Relaxed structures: Pna21 ZnCl2(010) on Fm-3m KCl(100)

1 cell of ZnCl2(010) on 2 of KCl(100), with [100] along [001]; the film is strained by +3.0% and −2.0% in the plane and +0.4% along its normal. The learned potential PET-MAD placed the film on the substrate, for up to three pairs of terminations. DFT then relaxed up to 6 Å on each side of the interface, with the rest of the substrate held and the rest of the film rigid, and the same atoms of each slab alone.

The interface (32 Cl, 12 K and 10 Zn atoms), relaxed in r2SCAN+rVV10:
54
Lattice="4.4126 4.4126 0 -4.4126 4.4126 0 0 0 50.4" pbc="T T F"
Cl -0.002 0.002 7.153
K -2.207 2.208 7.179
K 2.205 2.208 7.179
Cl -0.002 4.414 7.153
Cl -2.204 2.209 10.271
Cl 2.209 2.209 10.271
K -4.405 4.418 10.271
K 0.007 4.418 10.271
Cl 0 0 13.395
K -2.206 2.206 13.395
K 2.206 2.206 13.395
Cl 0 4.413 13.395
K 0 0 16.515
Cl -2.206 2.206 16.515
Cl 2.206 2.206 16.515
K 0 4.413 16.515
Cl 0.001 4.402 19.644
K 2.215 6.6 19.598
Cl 0.01 8.809 19.637
K -2.201 6.609 19.668
Cl 2.231 6.577 22.57
K -0.006 4.382 22.822
K 0.021 8.796 22.779
Cl -2.204 6.544 23.266
Zn 2.186 2.835 25.563
Cl 0.559 4.263 25.714
Cl -0.053 8.004 25.699
Cl -2.192 5.734 27.267
Zn 0.153 0.492 27.593
Cl -1.52 2.01 27.555
Zn 1.592 6.291 29.402
Cl 0.047 7.977 29.409
Cl 0.605 4.256 29.473
Cl -1.584 2.045 31.313
Cl -2.201 5.769 31.337
Zn -0.641 4.106 31.371
Zn 2.302 2.634 33.208
Cl 0.638 4.197 33.242
Cl -0.051 8 33.26
Cl -1.57 1.991 35.118
Cl -2.258 5.794 35.102
Zn 0.093 0.429 35.152
Cl 0.622 4.251 37.045
Zn 1.561 6.314 36.99
Cl 0.002 7.977 37.025
Cl -1.606 2.051 38.888
Zn -0.603 4.09 38.954
Cl -2.122 5.789 38.969
Zn 2.415 2.679 40.837
Cl 0.627 4.115 40.856
Cl 0.033 8.048 40.913
Zn -0.047 0.919 42.42
Cl -2.304 5.844 42.73
Cl 2.585 6.083 43.247

The strained slab of Pna21 ZnCl2(010) alone (20 Cl and 10 Zn atoms), relaxed in r2SCAN+rVV10:
30
Lattice="4.4126 4.4126 0 -4.4126 4.4126 0 0 0 32" pbc="T T F"
Cl 0.382 3.877 6.934
Cl -0.097 8.049 7.45
Zn 2.16 3.124 7.761
Zn 0.209 0.471 9.342
Cl -1.579 1.906 9.321
Cl -2.172 5.84 9.269
Zn 1.601 6.292 11.221
Cl 0.082 7.993 11.208
Cl 0.602 4.251 11.29
Cl -1.584 2.045 13.132
Zn -0.641 4.106 13.19
Cl -2.201 5.769 13.155
Zn 2.302 2.634 15.027
Cl 0.638 4.197 15.061
Cl -0.051 8 15.079
Cl -1.57 1.991 16.937
Cl -2.258 5.794 16.921
Zn 0.093 0.429 16.971
Zn 1.561 6.314 18.808
Cl 0.002 7.977 18.844
Cl 0.622 4.251 18.864
Cl -1.606 2.051 20.707
Zn -0.603 4.09 20.772
Cl -2.122 5.789 20.787
Zn 2.415 2.679 22.656
Cl 0.627 4.115 22.675
Cl 0.033 8.048 22.732
Zn -0.047 0.919 24.239
Cl -2.304 5.844 24.549
Cl 2.585 6.083 25.066

The interface (32 Cl, 12 K and 10 Zn atoms), relaxed in r2SCAN+rVV10:
54
Lattice="4.4126 4.4126 0 -4.4126 4.4126 0 0 0 50.4" pbc="T T F"
Cl -0.002 0.002 7.247
Cl -0.002 4.414 7.247
K -2.207 2.208 7.273
K 2.205 2.208 7.273
Cl -2.204 2.209 10.365
Cl 2.209 2.209 10.365
K -4.405 4.418 10.365
K 0.007 4.418 10.365
Cl 0 0 13.49
K -2.206 2.206 13.49
K 2.206 2.206 13.49
Cl 0 4.413 13.49
K 0 0 16.61
Cl -2.206 2.206 16.61
Cl 2.206 2.206 16.61
K 0 4.413 16.61
Cl 0.004 4.395 19.745
K -2.211 6.586 19.748
K 2.219 6.594 19.691
Cl 0.005 8.787 19.727
Cl -2.138 2.142 22.66
K 0.03 4.405 22.918
K 0.04 8.748 22.894
Cl -2.159 6.591 23.444
Zn 1.566 1.856 25.723
Cl 0.082 3.647 25.846
Cl -3.762 4.298 25.773
Cl -1.433 6.593 27.468
Zn 0.186 5.02 27.681
Cl 2.254 5.924 27.735
Zn -2.046 2.802 29.601
Cl -0.002 3.785 29.569
Cl -3.709 4.359 29.569
Zn 3.846 4.282 31.448
Cl 2.287 5.944 31.484
Cl -1.505 6.631 31.504
Cl -3.712 4.425 33.335
Zn 1.644 2.073 33.393
Cl 0.083 3.736 33.359
Zn 0.175 5.013 35.231
Cl 2.234 5.968 35.283
Cl -1.489 6.577 35.265
Cl 0.027 3.761 37.124
Cl -3.698 4.37 37.14
Zn -2.034 2.809 37.174
Zn 3.858 4.274 39.02
Cl 2.294 5.939 39.048
Cl -1.507 6.629 39.103
Cl -3.706 4.413 40.905
Zn 1.674 2.056 41.026
Cl 0.1 3.699 41.006
Zn 0.548 5.456 42.346
Cl -1.396 6.473 42.857
Cl 2.427 5.94 43.153

The strained slab of Pna21 ZnCl2(010) alone (20 Cl and 10 Zn atoms), relaxed in r2SCAN+rVV10:
30
Lattice="4.4126 4.4126 0 -4.4126 4.4126 0 0 0 30.72" pbc="T T F"
Cl -3.666 4.232 6.559
Cl 0.167 3.633 6.837
Zn 1.205 1.714 7.354
Zn 0.184 4.982 8.656
Cl -1.445 6.57 8.678
Cl 2.248 5.934 8.771
Zn -2.035 2.797 10.641
Cl 0.027 3.744 10.572
Cl -3.69 4.367 10.616
Zn 3.846 4.282 12.488
Cl 2.287 5.944 12.523
Cl -1.505 6.631 12.543
Zn 1.644 2.073 14.433
Cl 0.083 3.736 14.398
Cl -3.712 4.425 14.375
Zn 0.175 5.013 16.27
Cl 2.234 5.968 16.322
Cl -1.489 6.577 16.304
Zn -2.034 2.809 18.214
Cl 0.027 3.761 18.164
Cl -3.698 4.37 18.18
Zn 3.858 4.274 20.059
Cl 2.294 5.939 20.087
Cl -1.507 6.629 20.143
Cl -3.706 4.413 21.944
Cl 0.1 3.699 22.045
Zn 1.674 2.056 22.066
Zn 0.548 5.456 23.386
Cl -1.396 6.473 23.897
Cl 2.427 5.94 24.192
